Relaxed structures: P4/mmm FePt(001) on Pm-3m KMgF3(100)

2 cells of FePt(001) on 1 of KMgF3(100), with [1-10] along [010]; the film is strained by +2.4% and +2.4% in the plane and −2.7% along its normal. The learned potential PET-MAD placed the film on the substrate, for up to three pairs of terminations. DFT then relaxed up to 6 Å on each side of the interface, with the rest of the substrate held and the rest of the film rigid, and the same atoms of each slab alone.

The strained slab of P4/mmm FePt(001) alone (8 Fe and 8 Pt atoms), relaxed in r2SCAN+rVV10:
16
Lattice="3.95 0 0 0 3.95 0 0 0 25.92" pbc="T T F"
Fe 1.977 0.008 6.666
Fe 0.002 1.983 6.666
Pt 0.001 0.009 8.425
Pt 1.976 1.984 8.425
Fe 1.976 0.009 10.249
Fe 0.002 1.984 10.249
Pt 0.001 0.009 12.057
Pt 1.976 1.984 12.057
Fe 1.976 0.009 13.863
Fe 0.001 1.984 13.863
Pt 0.001 0.009 15.668
Pt 1.976 1.984 15.668
Fe 1.976 0.009 17.473
Fe 0.001 1.984 17.473
Pt 0.001 0.009 19.279
Pt 1.976 1.984 19.279

The interface (15 F, 8 Fe, 5 K, 5 Mg and 8 Pt atoms), relaxed in r2SCAN+rVV10:
41
Lattice="3.95 0 0 0 3.95 0 0 0 46.08" pbc="T T F"
F 1.971 1.975 6.527
K 3.949 3.949 6.603
F 1.974 0 8.523
Mg 1.972 1.975 8.507
F 3.948 1.975 8.522
F 1.973 1.975 10.499
K 3.947 3.946 10.511
F 1.975 0 12.485
F 0 1.975 12.485
Mg 1.975 1.975 12.485
K 0 0 14.46
F 1.975 1.975 14.46
F 1.975 0 16.435
F 0 1.975 16.435
Mg 1.975 1.975 16.435
K 0 0 18.41
F 1.975 1.975 18.41
F 1.975 0 20.397
F 0 1.975 20.397
Mg 1.975 1.975 20.392
K 0.001 0 22.397
F 1.975 1.975 22.376
F 0 1.975 24.348
Mg 1.975 1.974 24.34
F 1.974 3.949 24.348
Pt 1.961 0.009 27.025
Pt 3.936 1.985 27.025
Fe 3.935 0.011 28.669
Fe 1.963 1.982 28.682
Pt 1.961 0.009 30.512
Pt 3.937 1.984 30.512
Fe 3.936 0.009 32.321
Fe 1.961 1.984 32.321
Pt 1.961 0.009 34.126
Pt 3.936 1.984 34.126
Fe 3.936 0.009 35.931
Fe 1.961 1.984 35.931
Pt 1.961 0.009 37.736
Pt 3.936 1.984 37.736
Fe 3.936 0.009 39.542
Fe 1.961 1.984 39.542

The strained slab of P4/mmm FePt(001) alone (8 Fe and 8 Pt atoms), relaxed in r2SCAN+rVV10:
16
Lattice="3.95 0 0 0 3.95 0 0 0 25.92" pbc="T T F"
Pt 1.957 0.013 6.749
Pt 3.932 1.988 6.749
Fe 3.932 0.012 8.408
Fe 1.957 1.987 8.408
Pt 1.958 0.013 10.255
Pt 3.933 1.988 10.255
Fe 3.933 0.013 12.057
Fe 1.958 1.988 12.057
Pt 1.958 0.013 13.863
Pt 3.933 1.988 13.863
Fe 3.933 0.013 15.668
Fe 1.958 1.988 15.668
Pt 1.958 0.013 17.473
Pt 3.933 1.988 17.473
Fe 3.933 0.013 19.279
Fe 1.958 1.988 19.279

The interface (15 F, 8 Fe, 5 K, 5 Mg and 8 Pt atoms), relaxed in r2SCAN+rVV10:
41
Lattice="3.95 0 0 0 3.95 0 0 0 48" pbc="T T F"
F 3.947 1.976 7.24
F 1.966 3.95 7.24
Mg 1.971 1.976 7.349
K 3.947 3.949 9.234
F 1.974 1.975 9.289
F 1.971 0.001 11.262
Mg 1.976 1.976 11.27
F 3.948 1.975 11.261
K 0 0 13.25
F 1.975 1.975 13.25
F 1.975 0 15.225
F 0 1.975 15.225
Mg 1.975 1.975 15.225
K 0 0 17.2
F 1.975 1.975 17.2
F 1.975 0 19.175
F 0 1.975 19.175
Mg 1.975 1.975 19.175
K 0.001 0 21.152
F 1.975 1.975 21.164
F 1.978 0 23.14
F 0.001 1.974 23.14
Mg 1.977 1.975 23.166
K 0.009 3.948 25.045
F 1.971 1.976 25.148
Pt 0.19 1.953 28.119
Pt 2.164 3.927 28.12
Fe 2.163 1.953 29.764
Fe 0.193 3.927 29.773
Pt 0.191 1.952 31.606
Pt 2.165 3.928 31.606
Fe 2.165 1.952 33.405
Fe 0.19 3.927 33.405
Pt 0.19 1.952 35.21
Pt 2.165 3.927 35.21
Fe 2.165 1.952 37.016
Fe 0.19 3.927 37.016
Pt 0.19 1.952 38.821
Pt 2.165 3.927 38.821
Fe 2.165 1.952 40.626
Fe 0.19 3.927 40.626
